Relaxed point defects in Lu6SiOs6Ga16 (Fm-3m)

Each is one defect in a periodic cell, named by the atoms that it adds and removes. Nearby atoms may have rearranged, and its site needn't be the most stable one. Unless it was free, the lattice is the bulk crystal's, which may come from another functional.

One interstitial He atom (Ga32HeLu12Os12Si2), relaxed in r2SCAN with the lattice free:
59
Lattice="-6.313 0 6.313 6.313 0 6.313 0 12.6413 0" pbc="T T T"
Lu -0.012 2.826 0.025
Lu -0.012 9.81 0.025
Si -0.012 12.639 0.026
Ga -1.692 4.639 1.705
Ga 1.668 4.639 1.705
Ga -1.692 7.997 1.705
Ga 1.668 7.997 1.705
Ga -1.933 1.943 1.947
Ga 1.909 1.943 1.947
Ga -1.933 10.693 1.947
Ga 1.909 10.693 1.947
Lu -0.012 12.639 2.834
Os -0.012 3.149 3.194
Os -3.168 6.318 3.182
Os 3.145 6.318 3.182
Os -0.012 9.487 3.194
Os -3.169 12.639 3.182
Os 3.145 12.639 3.182
Lu -0.012 6.318 3.525
Ga -4.404 1.943 4.417
Ga 4.38 1.943 4.417
Ga -1.958 4.391 4.391
Ga 1.935 4.391 4.391
Ga -1.958 8.245 4.391
Ga 1.935 8.245 4.391
Ga -4.404 10.693 4.417
Ga 4.38 10.693 4.417
Ga -1.771 1.763 4.579
Ga 1.747 1.763 4.579
Ga -1.771 10.874 4.579
Ga 1.747 10.874 4.579
Ga -4.644 4.639 4.657
Ga 4.621 4.639 4.657
Ga -4.644 7.997 4.657
Ga 4.621 7.997 4.657
Os -3.156 3.149 6.338
Os 3.132 3.149 6.338
Lu -0.012 3.515 6.338
Lu -2.824 6.318 6.338
Si -0.012 6.318 6.338
Lu 2.801 6.318 6.338
Lu -0.012 9.121 6.338
Os -3.156 9.487 6.338
Os 3.132 9.487 6.338
Lu -3.517 12.639 6.338
He -0.012 12.639 6.339
Lu 3.493 12.639 6.338
Ga -1.772 1.763 8.098
Ga 1.748 1.763 8.098
Ga -1.772 10.873 8.098
Ga 1.748 10.873 8.098
Ga -1.959 4.391 8.285
Ga 1.935 4.391 8.285
Ga -1.959 8.245 8.285
Ga 1.935 8.245 8.285
Lu -0.012 6.318 9.15
Os -0.012 3.149 9.482
Os -0.012 9.487 9.482
Lu -0.012 12.639 9.844
